Relaxed point defects in AlAsO3 (Pnma)

Each is one defect in a periodic cell, named by the atoms that it adds and removes. Nearby atoms may have rearranged, and its site needn't be the most stable one. Unless it was free, the lattice is the bulk crystal's, which may come from another functional.

As in place of one Al atom (Al15As17O48, charge +2), loosely relaxed in r2SCAN:
80
Lattice="0 0 9.7808 -5.5484 -7.268 4.8904 5.5484 -7.268 4.8904" pbc="T T T"
O -0.202 -1.778 3.095
O -1.702 -4.061 3.194
O 1.057 -4.068 4.109
As -0.016 -5.45 4.802
Al 2.763 -7.264 4.918
Al -2.773 -3.633 4.887
Al 2.773 -3.632 4.89
As -0.003 -1.805 5.017
O -1.074 -7.711 5.649
O -2.577 -5.454 5.572
O 2.972 -5.438 5.572
O 4.565 -7.662 5.718
O -1.07 -3.192 5.654
O -3.914 -7.717 6.6
O 1.72 -7.698 6.586
O 1.726 -3.224 6.564
O 0.228 -5.453 6.652
As 2.787 -9.099 7.245
As -2.732 -9.158 7.285
As -5.544 -7.267 7.332
Al 0 -7.267 7.332
Al 0.001 -3.65 7.316
Al 0 -10.884 7.35
As -2.785 -5.435 7.418
As 2.738 -5.383 7.381
O -0.227 -9.081 8.012
O -0.182 -1.833 7.999
O -1.73 -11.303 8.101
O -1.718 -6.835 8.078
O 3.918 -6.817 8.059
O -1.702 -4.071 8.086
O -4.564 -6.874 8.942
O 1.071 -11.34 9.011
O 1.073 -6.825 9.015
O 1.066 -4.048 9.009
O -2.971 -9.096 9.092
O 2.578 -9.079 9.091
As 0.002 -12.726 9.646
Al -2.764 -7.268 9.745
As -0.024 -5.472 9.7
Al 2.728 -7.296 9.836
Al 2.773 -3.633 9.776
As 0.091 -1.922 9.814
As 0.016 -9.082 9.864
O -2.601 -5.456 10.418
O 2.97 -5.467 10.449
O -1.072 -7.704 10.53
O -1.042 -3.217 10.533
O -1.056 -10.466 10.557
O 4.468 -7.711 10.558
O -3.855 -7.701 11.422
O 1.702 -10.472 11.471
O 1.713 -7.709 11.481
O 0.207 -5.467 11.535
O 1.712 -3.208 11.463
O 0.205 -12.756 11.565
As -2.754 -9.061 12.138
Al -0.002 -10.861 12.23
As 2.791 -9.097 12.171
Al -0.001 -7.267 12.223
Al 5.547 -7.266 12.223
Al 0.001 -3.673 12.214
As 2.752 -5.47 12.304
As -2.792 -5.438 12.275
O -0.208 -9.067 12.91
O -1.712 -11.327 12.982
O -1.715 -6.824 12.965
O 3.851 -6.831 13.023
O 1.041 -11.317 13.911
O -4.469 -6.822 13.888
O 1.072 -6.829 13.915
O -2.972 -9.069 13.994
O 2.6 -9.078 14.028
As -0.097 -12.607 14.633
Al -2.731 -7.24 14.614
Al 2.773 -10.901 14.668
As 0.024 -9.061 14.745
O -1.066 -10.489 15.433
O 0.18 -12.698 16.447
O 1.702 -10.463 16.359

As in place of one Al atom (Al15As17O48, charge +1, atomic moments summing to 0.9 μB), loosely relaxed in r2SCAN:
80
Lattice="0 0 9.7808 -5.5484 -7.268 4.8904 5.5484 -7.268 4.8904" pbc="T T T"
O -1.712 -4.083 3.204
O -0.22 -1.913 3.18
O 1.071 -4.086 4.129
As -0.022 -5.445 4.811
Al 2.774 -3.633 4.888
As 0.011 -1.841 5.021
O 4.418 -7.721 5.551
O -2.564 -5.449 5.572
O 2.96 -5.445 5.568
O -1.055 -7.709 5.653
O -1.067 -3.208 5.665
O -3.717 -7.75 6.579
O 1.692 -7.71 6.565
O 1.717 -3.22 6.577
O 0.216 -5.453 6.655
As 2.78 -9.08 7.247
As -2.699 -9.162 7.281
As -5.542 -7.266 7.338
Al 0 -7.267 7.332
Al -0.003 -3.643 7.34
As -2.778 -5.452 7.416
As 2.703 -5.374 7.383
O -0.215 -9.081 8.009
O -0.197 -1.827 8.016
O -1.717 -11.314 8.089
O -1.691 -6.822 8.099
O 3.72 -6.784 8.088
O -1.709 -4.078 8.096
O 1.066 -11.326 8.999
O 1.055 -6.825 9.012
O 1.066 -4.059 9.016
O -2.961 -9.089 9.096
O 2.565 -9.085 9.091
O -4.424 -6.815 9.105
As -0.01 -12.694 9.647
As -0.026 -5.457 9.702
Al 2.774 -10.901 9.777
Al -2.731 -7.264 9.794
Al 2.741 -7.271 9.794
Al -2.774 -3.633 9.777
Al 2.773 -3.633 9.778
As 0.008 -1.832 9.843
As 0.02 -9.087 9.854
O 2.97 -5.451 10.448
O -1.07 -10.447 10.536
O -1.054 -7.701 10.546
O 4.481 -7.709 10.519
O -2.553 -5.441 10.47
O -1.059 -3.199 10.533
O 0.222 -12.62 11.486
O 1.711 -10.451 11.459
O -3.836 -7.708 11.483
O 1.702 -7.703 11.461
O 0.207 -5.457 11.545
O 1.721 -3.199 11.469
As 2.792 -9.083 12.138
Al -0.005 -10.859 12.217
As -2.758 -9.076 12.156
Al 0 -7.267 12.223
Al 5.548 -7.267 12.222
Al 0.004 -3.674 12.228
As -2.793 -5.451 12.306
As 2.757 -5.457 12.289
O -0.208 -9.077 12.901
O -1.721 -11.334 12.976
O -1.703 -6.831 12.984
O 3.835 -6.824 12.96
O 1.057 -11.334 13.911
O -4.481 -6.825 13.926
O 1.052 -6.832 13.899
O -2.971 -9.082 13.997
O 2.55 -9.094 13.972
As -0.014 -12.695 14.603
Al 2.73 -7.27 14.648
As 0.026 -9.077 14.744
Al -2.741 -7.264 14.651
O -1.066 -10.477 15.429
O 1.71 -10.456 16.349
O 0.197 -12.706 16.428
Al 0.004 -10.89 17.107
